Relaxed structures from a DFT study of B on In's site at the inversion domain boundary of the type IDB* on (10-10) in InN (P63mc)

They can include metastable forms and reference structures, such as a clean host or a free molecule. Learned potentials proposed many of the starting structures, and made any amorphous part.

A guest at one site (BIn143N144), relaxed in r2SCAN:
288
Lattice="10.6427 0 0 0 11.4441 0 0 0 36.9844" pbc="T T T"
N 0.077 3.507 1.034
N 3.521 3.509 1.019
N 7.121 3.552 0.977
In 0.057 5.704 1.008
In 3.547 5.699 0.999
In 7.128 5.717 0.978
N 0.042 9.272 0.997
N 3.603 9.262 0.96
N 7.134 9.267 0.968
In 3.599 11.418 1.023
In 7.155 11.439 0.98
In 0.088 11.421 1.155
N 5.376 0.703 1.969
N 8.904 0.716 2.011
In 5.345 2.868 1.994
In 8.892 2.884 2.021
N 5.341 6.386 1.99
N 8.906 6.41 1.985
N 1.806 6.486 2.018
In 5.367 8.554 1.982
In 8.902 8.579 1.998
In 1.83 8.659 2.016
In 1.803 2.742 2.115
N 1.913 0.49 2.414
B 2.234 11.268 3.769
N 1.925 9.761 3.949
N 5.251 3.537 4.05
In 5.303 5.725 4.05
N 5.358 9.28 4.013
N 8.884 9.321 4.021
In 5.282 11.437 3.993
In 8.846 0.058 4.074
N 1.711 3.605 4.066
N 8.845 3.62 4.05
In 1.762 5.753 4.05
In 8.904 5.791 4.058
N 3.224 0.5 4.73
N 6.994 0.727 5.04
In 3.445 2.754 4.976
In 7.067 2.895 5.045
N 7.09 6.43 5.046
N 3.533 6.505 5.025
N 0.04 6.612 5.025
In 7.123 8.597 5.047
In 3.551 8.675 5.01
In 0.094 8.833 4.996
N 10.572 0.708 5.07
In 10.599 2.813 5.065
In 3.409 0.007 6.963
N 3.503 3.548 7.005
In 7.039 0.04 7.095
In 10.59 0.07 7.077
N 7.062 3.59 7.094
N 10.603 3.643 7.086
In 3.526 5.737 7.06
In 7.079 5.752 7.107
In 10.63 5.808 7.065
N 0.007 9.338 7.089
N 3.522 9.305 7.069
N 7.077 9.317 7.086
N 5.196 0.694 7.99
In 5.268 2.901 8.043
N 1.734 0.734 8.062
N 8.801 0.711 8.105
In 1.731 2.939 8.071
In 8.845 2.92 8.086
N 1.772 6.417 8.084
N 5.288 6.42 8.073
N 8.854 6.448 8.077
In 1.76 8.625 8.087
In 5.297 8.634 8.07
In 8.864 8.652 8.071
In 1.747 0.687 10.223
In 5.266 0.664 10.184
N 1.75 2.895 10.234
N 5.293 2.871 10.208
N 8.847 2.893 10.25
In 1.756 6.393 10.246
In 5.296 6.403 10.237
In 8.851 6.409 10.239
N 1.753 8.601 10.245
N 5.296 8.61 10.231
N 8.851 8.617 10.237
In 8.832 0.685 10.253
N 3.514 0.003 11.235
N 7.037 0.008 11.224
N 10.619 0.01 11.239
In 3.53 3.552 11.227
In 7.061 3.557 11.218
In 10.62 3.564 11.236
N 3.531 5.719 11.249
N 7.072 5.726 11.236
N 10.621 5.731 11.248
In 3.525 9.282 11.234
In 7.07 9.286 11.224
In 10.623 9.287 11.233
In 3.528 0.702 13.289
In 7.063 0.704 13.282
In 10.625 0.705 13.294
N 3.531 2.871 13.287
N 7.072 2.873 13.281
N 10.627 2.873 13.293
In 3.531 6.424 13.299
In 7.077 6.425 13.291
In 10.626 6.428 13.299
N 3.531 8.593 13.291
N 7.077 8.595 13.284
N 10.626 8.597 13.292
N 1.756 0.009 14.316
N 5.299 0.007 14.317
N 8.842 0.012 14.305
In 1.758 3.558 14.315
In 5.304 3.558 14.315
In 8.847 3.557 14.309
N 1.757 5.731 14.319
N 5.306 5.731 14.319
N 8.85 5.731 14.316
In 1.758 9.281 14.317
In 5.305 9.279 14.315
In 8.849 9.282 14.312
In 1.762 0.697 16.368
In 5.308 0.696 16.368
In 8.854 0.696 16.362
N 1.764 2.868 16.368
N 5.31 2.868 16.368
N 8.856 2.868 16.364
In 1.763 6.418 16.371
In 5.311 6.418 16.37
In 8.857 6.419 16.368
N 1.763 8.59 16.369
N 5.311 8.59 16.368
N 8.857 8.591 16.365
N 3.535 0.006 17.398
N 7.083 0.006 17.395
N 10.628 0.007 17.393
In 3.537 3.555 17.397
In 7.085 3.555 17.395
In 10.631 3.555 17.393
N 3.537 5.728 17.398
N 7.085 5.728 17.398
N 10.631 5.728 17.397
In 3.538 9.278 17.396
In 7.085 9.278 17.396
In 10.631 9.278 17.394
In 3.543 0.692 19.449
In 7.091 0.692 19.448
In 10.637 0.692 19.446
N 3.544 2.864 19.448
N 7.092 2.864 19.447
N 10.639 2.864 19.446
In 3.544 6.414 19.45
In 7.091 6.414 19.449
In 10.638 6.414 19.448
N 3.544 8.586 19.448
N 7.092 8.586 19.447
N 10.639 8.587 19.447
N 1.768 0.003 20.478
N 5.318 0.003 20.478
N 8.865 0.003 20.478
In 1.77 3.552 20.475
In 5.318 3.552 20.475
In 8.866 3.552 20.474
N 1.769 5.724 20.478
N 5.318 5.724 20.478
N 8.865 5.724 20.478
In 1.77 9.275 20.475
In 5.318 9.275 20.475
In 8.866 9.275 20.475
In 1.777 0.687 22.532
In 5.325 0.687 22.532
In 8.872 0.687 22.531
N 1.778 2.86 22.527
N 5.325 2.86 22.527
N 8.872 2.86 22.527
In 1.777 6.409 22.531
In 5.325 6.409 22.531
In 8.872 6.409 22.531
N 1.778 8.582 22.527
N 5.325 8.582 22.527
N 8.872 8.582 22.527
In 0.004 3.552 23.549
In 3.552 3.552 23.549
In 7.099 3.552 23.549
In 0.004 9.274 23.548
In 3.552 9.274 23.549
In 7.099 9.274 23.549
N 0.003 -0.001 23.559
N 3.551 -0.001 23.56
N 7.098 -0.001 23.56
N 0.003 5.721 23.558
N 3.551 5.721 23.558
N 7.099 5.721 23.558
In 0.009 0.681 25.62
In 3.559 0.681 25.621
In 7.105 0.681 25.621
N 0.01 2.847 25.601
N 3.56 2.847 25.602
N 7.106 2.847 25.601
In 0.009 6.403 25.618
In 3.559 6.403 25.618
In 7.105 6.403 25.618
N 0.01 8.57 25.601
N 3.56 8.57 25.602
N 7.106 8.57 25.602
N 1.784 0.008 26.617
N 5.333 0.009 26.624
N 8.879 0.008 26.621
In 1.785 3.519 26.605
In 5.333 3.519 26.609
In 8.879 3.519 26.607
N 1.784 5.727 26.613
N 5.332 5.727 26.616
N 8.879 5.727 26.615
In 1.785 9.243 26.605
In 5.333 9.245 26.609
In 8.88 9.244 26.607
In 1.794 0.018 28.78
In 5.345 0.019 28.789
In 8.888 0.019 28.785
N 1.794 3.532 28.77
N 5.344 3.532 28.775
N 8.887 3.532 28.772
In 1.793 5.741 28.775
In 5.343 5.741 28.779
In 8.887 5.741 28.777
N 1.794 9.255 28.768
N 5.344 9.255 28.774
N 8.889 9.255 28.771
N 0.021 0.691 29.791
N 3.566 0.69 29.792
N 7.118 0.689 29.805
In 0.02 2.857 29.766
In 3.568 2.857 29.766
In 7.117 2.857 29.775
N 0.02 6.413 29.781
N 3.567 6.413 29.781
N 7.116 6.414 29.788
In 0.021 8.58 29.763
In 3.568 8.58 29.763
In 7.118 8.582 29.77
N 0.026 3.538 31.826
N 3.571 3.537 31.828
N 7.124 3.536 31.839
In 0.025 5.707 31.83
In 3.572 5.706 31.831
In 7.123 5.707 31.838
N 0.028 9.262 31.822
N 3.573 9.261 31.823
N 7.127 9.264 31.83
In 0.029 11.429 31.842
In 3.571 11.43 31.843
In 7.13 11.433 31.863
In 1.8 8.572 32.846
In 5.349 8.573 32.843
N 1.798 0.674 32.878
N 5.342 0.678 32.871
N 8.912 0.675 32.892
In 1.797 2.847 32.854
In 8.903 2.849 32.863
In 5.343 2.85 32.855
N 1.798 6.4 32.851
N 5.345 6.4 32.852
N 8.898 6.401 32.858
In 8.902 8.575 32.854
N 1.795 3.532 34.904
N 5.34 3.532 34.911
N 8.916 3.53 34.92
In 1.798 5.703 34.898
In 5.348 5.704 34.901
In 8.907 5.704 34.908
N 1.805 9.253 34.899
N 5.351 9.262 34.893
N 8.917 9.264 34.906
In 1.799 11.423 34.931
In 5.345 11.432 34.922
In 8.94 11.435 34.955
N 7.134 0.678 35.917
In 7.126 2.846 35.921
In 3.562 2.852 35.941
N 0.035 6.392 35.94
N 3.572 6.382 35.929
N 7.125 6.402 35.911
In 0.04 8.567 35.939
In 3.582 8.554 35.91
In 7.131 8.573 35.908
N 0.074 0.661 36.049
N 3.562 0.678 35.97
In 0.042 2.836 35.962

A guest at one site (BIn143N144), relaxed in r2SCAN:
288
Lattice="10.6427 0 0 0 11.4441 0 0 0 36.9844" pbc="T T T"
B 10.183 11.262 0.697
N 3.534 9.318 0.948
N 7.061 9.275 0.941
N 10.494 9.757 0.877
In 7.138 11.433 0.92
In 3.573 0.055 1.001
N 7.169 3.533 0.977
N 0.066 3.601 0.994
N 3.576 3.617 0.978
In 0.015 5.749 0.977
In 7.116 5.721 0.976
In 3.516 5.786 0.985
N 9.196 0.497 1.66
In 8.974 2.756 1.911
In 8.867 8.673 1.944
In 1.684 8.832 1.93
N 1.853 0.71 2.004
N 5.425 0.724 1.969
In 1.822 2.817 2
In 5.355 2.895 1.979
N 5.33 6.428 1.974
N 8.887 6.5 1.955
N 1.738 6.608 1.955
In 5.295 8.598 1.98
In 9.013 0.001 3.886
N 8.917 3.533 3.943
In 5.377 0.035 4.016
In 1.833 0.067 4.003
N 1.816 3.634 4.02
N 5.364 3.579 4.027
In 5.341 5.748 4.029
In 8.895 5.731 3.984
In 1.79 5.805 3.989
N 1.772 9.329 4.021
N 5.342 9.306 4.018
N 8.899 9.295 3.999
N 7.223 0.694 4.942
N 0.043 0.736 5.019
In 0.047 2.904 5.019
In 3.578 2.896 5.032
In 7.152 2.865 5.001
N 0.006 6.431 5.034
N 7.133 6.428 5.024
N 3.566 6.455 5.035
In 0.018 8.598 5.035
In 3.557 8.622 5.02
In 7.124 8.601 5.016
N 3.62 0.729 5.061
In 7.16 0.03 7.035
In 0.035 0.033 7.072
In 3.593 0.031 7.1
N 0.03 3.585 7.077
N 3.581 3.592 7.087
N 7.138 3.574 7.055
In 0.025 5.749 7.093
In 7.127 5.743 7.083
In 3.571 5.757 7.09
N 0.023 9.309 7.08
N 3.572 9.308 7.079
N 7.127 9.307 7.064
N 1.808 0.701 8.08
N 5.391 0.698 8.063
N 8.907 0.698 8.077
In 1.806 2.909 8.08
In 5.362 2.906 8.067
In 8.902 2.903 8.078
N 1.797 6.428 8.086
N 5.354 6.424 8.077
N 8.894 6.423 8.087
In 1.799 8.636 8.084
In 5.353 8.633 8.071
In 8.893 8.631 8.082
In 1.798 0.677 10.244
In 5.359 0.674 10.23
In 8.894 0.672 10.24
N 1.796 2.884 10.243
N 5.347 2.882 10.232
N 8.892 2.881 10.241
In 1.795 6.4 10.248
In 5.345 6.401 10.24
In 8.89 6.399 10.249
N 1.796 8.608 10.247
N 5.345 8.608 10.236
N 8.891 8.606 10.245
N 3.58 0.005 11.24
In 0.022 3.556 11.237
In 3.574 3.555 11.231
In 7.117 3.555 11.235
N 3.572 5.723 11.248
In 0.022 9.28 11.24
In 3.573 9.281 11.235
In 7.116 9.278 11.239
N 0.024 0.002 11.251
N 7.123 0 11.252
N 0.022 5.723 11.253
N 7.115 5.722 11.251
In 0.017 0.7 13.303
In 3.568 0.7 13.296
In 7.113 0.7 13.303
N 0.016 2.869 13.297
N 3.565 2.869 13.292
N 7.111 2.869 13.296
In 0.016 6.422 13.305
In 3.565 6.422 13.301
In 7.111 6.421 13.304
N 0.016 8.591 13.299
N 3.565 8.592 13.294
N 7.111 8.59 13.298
N 1.794 0.006 14.322
N 5.338 0.005 14.324
N 8.886 0.005 14.327
In 1.791 3.554 14.321
In 5.337 3.554 14.322
In 8.885 3.554 14.323
N 1.791 5.727 14.325
N 5.337 5.727 14.326
N 8.885 5.727 14.327
In 1.791 9.277 14.322
In 5.337 9.276 14.323
In 8.884 9.276 14.324
In 1.784 0.692 16.376
In 5.331 0.692 16.377
In 8.879 0.692 16.379
N 1.783 2.864 16.374
N 5.33 2.864 16.375
N 8.878 2.864 16.376
In 1.783 6.414 16.377
In 5.33 6.414 16.378
In 8.878 6.414 16.378
N 1.783 8.586 16.375
N 5.33 8.586 16.376
N 8.877 8.586 16.377
N 0.01 0.001 17.406
N 3.557 0.001 17.406
N 7.104 0.001 17.406
In 0.009 3.55 17.404
In 3.556 3.55 17.404
In 7.103 3.55 17.404
N 0.009 5.723 17.406
N 3.557 5.723 17.406
N 7.104 5.723 17.406
In 0.009 9.273 17.404
In 3.556 9.273 17.404
In 7.103 9.273 17.405
In 0.002 0.686 19.459
In 3.549 0.686 19.458
In 7.096 0.686 19.458
N 0.001 2.859 19.456
N 3.549 2.859 19.456
N 7.096 2.858 19.456
In 0.001 6.408 19.458
In 3.549 6.408 19.457
In 7.096 6.408 19.458
N 0.001 8.581 19.456
N 3.548 8.581 19.456
N 7.096 8.581 19.456
In 1.775 3.546 20.483
In 5.322 3.546 20.484
In 8.869 3.546 20.484
N 1.775 5.718 20.486
N 5.323 5.718 20.486
N 8.87 5.718 20.486
In 1.774 9.269 20.483
In 5.322 9.269 20.484
In 8.869 9.269 20.484
N 1.776 11.441 20.488
N 5.323 11.441 20.489
N 8.87 11.441 20.489
In 1.768 0.68 22.542
In 5.315 0.68 22.542
In 8.861 0.68 22.543
N 1.768 2.853 22.536
N 5.314 2.853 22.536
N 8.86 2.853 22.536
In 1.768 6.402 22.539
In 5.315 6.402 22.539
In 8.862 6.402 22.54
N 1.767 8.575 22.536
N 5.314 8.575 22.536
N 8.86 8.576 22.536
In 3.541 3.545 23.558
In 7.087 3.545 23.559
In 10.635 3.545 23.555
N 3.541 5.715 23.567
N 7.088 5.715 23.568
N 10.636 5.714 23.565
In 3.541 9.267 23.558
In 7.086 9.267 23.559
In 10.635 9.267 23.555
N 3.541 11.436 23.571
N 7.087 11.437 23.574
N 10.636 11.436 23.568
In 3.534 0.674 25.632
In 7.078 0.673 25.636
In 10.629 0.673 25.628
N 3.534 2.84 25.61
N 7.078 2.84 25.612
N 10.628 2.839 25.607
In 3.536 6.396 25.627
In 7.079 6.396 25.629
In 10.629 6.395 25.624
N 3.535 8.564 25.61
N 7.077 8.564 25.613
N 10.628 8.562 25.607
N 1.759 0.001 26.629
N 5.304 0.007 26.644
N 8.856 0.001 26.629
In 1.759 3.511 26.612
In 5.305 3.51 26.621
In 8.855 3.511 26.612
N 1.76 5.719 26.619
N 5.307 5.718 26.627
N 8.855 5.719 26.62
In 1.759 9.236 26.612
In 5.304 9.242 26.62
In 8.854 9.237 26.612
In 1.747 0.007 28.793
In 5.288 0.01 28.814
In 8.847 0.008 28.794
N 1.75 3.522 28.776
N 5.294 3.52 28.788
N 8.848 3.521 28.777
In 1.751 5.731 28.781
In 5.295 5.731 28.79
In 8.847 5.73 28.781
N 1.748 9.245 28.774
N 5.291 9.248 28.784
N 8.845 9.245 28.775
N 3.506 0.679 29.827
N 7.076 0.681 29.804
N 10.62 0.678 29.812
In 3.516 2.846 29.783
In 7.075 2.848 29.775
In 10.621 2.845 29.774
N 3.52 6.405 29.793
N 7.074 6.404 29.787
N 10.62 6.403 29.785
In 3.516 8.573 29.777
In 7.07 8.571 29.765
In 10.619 8.57 29.768
N 3.502 3.525 31.847
N 7.078 3.526 31.838
N 10.623 3.527 31.831
In 3.511 5.696 31.843
In 7.07 5.696 31.836
In 10.62 5.695 31.833
N 10.613 9.248 31.827
N 3.501 9.26 31.835
N 7.067 9.257 31.822
In 3.478 11.428 31.89
In 7.073 11.425 31.857
In 10.619 11.415 31.865
N 5.284 0.674 32.846
In 5.293 2.843 32.847
N 5.293 6.399 32.839
In 5.287 8.57 32.834
In 8.837 8.551 32.837
N 8.856 0.674 32.899
In 1.733 2.833 32.889
In 8.856 2.849 32.867
N 1.74 6.388 32.869
N 8.846 6.379 32.858
In 1.736 8.564 32.866
N 1.701 0.658 32.979
N 1.699 3.503 34.946
N 5.298 3.548 34.888
N 8.898 3.505 34.931
In 1.719 5.7 34.922
In 5.291 5.713 34.891
In 8.871 5.695 34.913
N 1.733 9.268 34.909
N 5.284 9.263 34.88
N 8.816 9.258 34.872
In 5.264 11.435 34.894
In 8.819 11.414 34.937
In 1.687 11.417 35.069
N 3.514 0.713 35.923
N 7.042 0.699 35.882
In 3.527 2.881 35.934
In 7.073 2.865 35.907
N 3.513 6.407 35.897
N 7.077 6.383 35.902
N 10.612 6.483 35.931
In 3.516 8.576 35.91
In 7.051 8.552 35.894
In 10.588 8.656 35.93
In 10.615 2.739 36.029
N 10.505 0.486 36.328

A guest at one site (BIn143N144), relaxed in r2SCAN:
288
Lattice="10.6427 0 0 0 11.4441 0 0 0 36.9844" pbc="T T T"
N 3.56 3.525 0.982
N 7.095 3.525 1.02
N 10.631 3.525 0.982
In 3.551 5.696 0.988
In 7.095 5.698 1.007
In 10.639 5.696 0.988
N 3.552 9.248 0.984
N 7.095 9.246 0.997
N 10.639 9.248 0.984
In 3.555 11.419 0.974
In 7.095 11.421 0.984
In 10.636 11.419 0.974
N 1.774 0.656 1.987
N 5.323 0.665 2.009
N 8.868 0.665 2.009
In 1.774 2.827 1.973
In 5.315 2.836 2.038
In 8.875 2.836 2.038
N 1.774 6.387 2.006
N 5.316 6.377 2.035
N 8.874 6.377 2.035
In 5.318 8.549 2.016
In 8.872 8.549 2.016
In 1.774 8.554 1.998
N 1.774 3.541 4.001
In 1.774 11.389 4.027
N 5.301 3.522 4.114
N 8.889 3.522 4.114
In 1.774 5.707 4.056
In 5.311 5.7 4.094
In 8.879 5.7 4.094
N 1.774 9.218 4.057
N 5.31 9.229 4.07
N 8.88 9.229 4.07
In 5.325 11.403 4.053
In 8.866 11.403 4.053
N 0.005 0.659 5.03
N 3.543 0.659 5.03
N 7.095 0.652 5.075
In 0.056 2.814 5.057
In 3.492 2.814 5.057
In 7.095 2.819 5.106
N 0.015 6.355 5.138
N 3.533 6.355 5.138
N 7.095 6.38 5.099
In 0.01 8.541 5.105
In 3.538 8.541 5.105
In 7.095 8.546 5.077
In 0.03 0.086 7.112
In 3.518 0.086 7.112
N 7.095 9.251 7.126
N 0.03 9.358 7.125
N 3.518 9.358 7.125
In 7.095 11.432 7.141
N 0.429 3.352 7.195
N 3.118 3.352 7.195
N 7.095 3.521 7.16
In 0.102 5.579 7.184
In 3.446 5.579 7.184
In 7.095 5.694 7.161
B 1.774 2.677 7.557
N 1.774 1.185 7.889
N 5.31 0.689 8.097
N 8.88 0.689 8.097
In 5.199 2.878 8.109
In 8.992 2.878 8.109
N 5.261 6.331 8.099
N 8.929 6.331 8.099
N 1.774 6.436 8.148
In 1.774 8.602 8.127
In 5.287 8.588 8.09
In 8.903 8.588 8.09
In 1.774 0.972 10.155
N 5.31 8.615 10.241
N 8.88 8.615 10.241
In 5.316 0.698 10.27
In 8.874 0.698 10.27
N 5.303 2.908 10.253
N 8.887 2.908 10.253
N 1.774 3.065 10.274
In 1.774 6.367 10.303
In 5.31 6.408 10.278
In 8.88 6.408 10.278
N 1.774 8.586 10.271
N 7.095 0.014 11.25
N 0.061 0.058 11.179
N 3.486 0.058 11.179
In 7.095 3.58 11.22
In 0.02 9.33 11.224
In 3.527 9.33 11.224
In 7.095 9.288 11.224
In 0.017 3.596 11.27
In 3.531 3.596 11.27
N 7.095 5.745 11.259
N 3.563 5.761 11.3
N 10.627 5.761 11.3
In 0.015 0.733 13.266
In 3.533 0.733 13.266
In 7.095 0.734 13.302
N 3.56 2.894 13.331
N 7.095 2.902 13.285
N 10.631 2.894 13.331
In 7.095 6.449 13.313
In 3.551 6.472 13.331
In 10.64 6.472 13.331
N -0.001 8.643 13.288
N 3.548 8.643 13.288
N 7.095 8.619 13.287
N 1.774 0.04 14.311
N 5.31 0.039 14.3
N 8.88 0.039 14.3
In 1.774 3.586 14.324
In 5.328 3.586 14.329
In 8.863 3.586 14.329
N 1.774 5.763 14.336
N 5.325 5.761 14.338
N 8.865 5.761 14.338
In 1.774 9.316 14.32
In 5.323 9.312 14.314
In 8.867 9.312 14.314
In 1.774 0.728 16.362
In 5.317 0.724 16.359
In 8.873 0.724 16.359
N 1.774 2.898 16.38
N 5.327 2.893 16.381
N 8.863 2.893 16.381
In 1.774 6.445 16.385
In 5.324 6.447 16.385
In 8.866 6.447 16.385
N 1.774 8.617 16.37
N 5.322 8.62 16.368
N 8.868 8.62 16.368
N 0.001 0.032 17.392
N 3.546 0.032 17.392
N 7.095 0.033 17.385
In 3.549 3.581 17.4
In 7.095 3.58 17.409
In 10.641 3.581 17.4
N 3.55 5.753 17.407
N 7.095 5.753 17.411
N 10.641 5.753 17.407
In 0 9.305 17.396
In 3.548 9.305 17.396
In 7.095 9.306 17.396
In 0 0.716 19.444
In 3.548 0.716 19.444
In 7.095 0.714 19.441
N 0 8.61 19.447
N 3.548 8.61 19.447
N 7.095 8.611 19.447
N -0.001 2.887 19.452
N 3.548 2.887 19.452
N 7.095 2.885 19.458
In 0 6.438 19.455
In 3.548 6.438 19.455
In 7.095 6.439 19.458
N 1.774 0.024 20.473
N 5.322 0.024 20.472
N 8.868 0.024 20.472
In 1.774 3.574 20.475
In 5.321 3.574 20.478
In 8.87 3.574 20.478
N 1.774 5.746 20.481
N 5.321 5.746 20.483
N 8.869 5.746 20.483
In 1.774 9.297 20.472
In 5.321 9.297 20.473
In 8.869 9.297 20.473
In 1.774 0.706 22.525
In 5.322 0.706 22.525
In 8.869 0.706 22.525
N 1.774 2.878 22.527
N 5.321 2.878 22.529
N 8.869 2.878 22.529
In 1.774 6.428 22.531
In 5.321 6.428 22.533
In 8.869 6.428 22.533
N 1.774 8.601 22.524
N 5.321 8.601 22.525
N 8.869 8.601 22.525
In 0.001 3.569 23.546
In 3.547 3.569 23.546
In 7.095 3.569 23.546
In 0 9.292 23.544
In 3.547 9.292 23.544
In 7.095 9.292 23.544
N 0 0.017 23.552
N 3.548 0.017 23.552
N 7.095 0.017 23.552
N 0.001 5.738 23.558
N 3.547 5.738 23.558
N 7.095 5.738 23.558
In 0 0.696 25.611
In 3.547 0.696 25.611
In 7.095 0.696 25.611
N 0.001 2.862 25.598
N 3.547 2.862 25.598
N 7.095 2.862 25.598
In 0.001 6.418 25.616
In 3.547 6.418 25.616
In 7.095 6.418 25.615
N 0 8.584 25.596
N 3.547 8.584 25.596
N 7.095 8.584 25.596
N 1.774 0.02 26.608
N 5.321 0.02 26.607
N 8.869 0.02 26.607
In 1.774 3.534 26.602
In 5.321 3.534 26.601
In 8.869 3.534 26.601
N 1.774 5.742 26.613
N 5.321 5.742 26.611
N 8.869 5.742 26.611
In 1.774 9.256 26.599
In 5.321 9.256 26.598
In 8.869 9.256 26.598
In 1.774 0.031 28.769
In 5.321 0.031 28.768
In 8.869 0.031 28.768
N 1.774 3.545 28.768
N 5.321 3.545 28.765
N 8.87 3.545 28.765
In 1.774 5.753 28.774
In 5.321 5.753 28.772
In 8.869 5.753 28.772
N 1.774 9.267 28.764
N 5.321 9.267 28.763
N 8.869 9.267 28.763
N 0 0.702 29.776
N 3.548 0.702 29.776
N 7.095 0.702 29.774
In 0 2.868 29.759
In 3.548 2.868 29.759
In 7.095 2.868 29.756
N 0 6.424 29.78
N 3.548 6.424 29.78
N 7.095 6.424 29.778
In 0 8.59 29.756
In 3.548 8.59 29.756
In 7.095 8.59 29.754
N 3.549 3.546 31.823
N 7.095 3.547 31.818
N 10.641 3.546 31.823
In -0.001 5.714 31.828
In 3.549 5.714 31.828
In 7.095 5.715 31.826
N -0.001 9.268 31.819
N 3.548 9.268 31.819
N 7.095 9.268 31.817
In 0 11.437 31.823
In 3.548 11.437 31.823
In 7.095 11.436 31.82
N 1.774 0.683 32.844
N 5.323 0.683 32.844
N 8.868 0.683 32.844
In 1.774 2.855 32.842
In 5.325 2.856 32.843
In 8.866 2.856 32.843
In 1.774 8.577 32.839
In 5.323 8.577 32.84
In 8.868 8.577 32.84
N 1.774 6.404 32.85
N 5.323 6.405 32.852
N 8.867 6.405 32.852
N 1.774 3.535 34.899
N 5.33 3.537 34.899
N 8.861 3.537 34.899
In 1.774 5.707 34.898
In 5.325 5.708 34.9
In 8.865 5.708 34.9
N 1.774 9.257 34.895
N 5.325 9.257 34.896
N 8.865 9.257 34.896
In 1.774 11.429 34.891
In 5.325 11.429 34.89
In 8.866 11.429 34.89
N 3.55 0.672 35.914
N 7.095 0.674 35.923
N 10.64 0.672 35.914
In 3.554 2.843 35.914
In 7.095 2.846 35.939
In 10.637 2.843 35.914
N 3.549 6.393 35.925
N 7.095 6.391 35.94
N 10.641 6.393 35.925
In 3.549 8.565 35.915
In 7.095 8.564 35.926
In 10.641 8.565 35.915
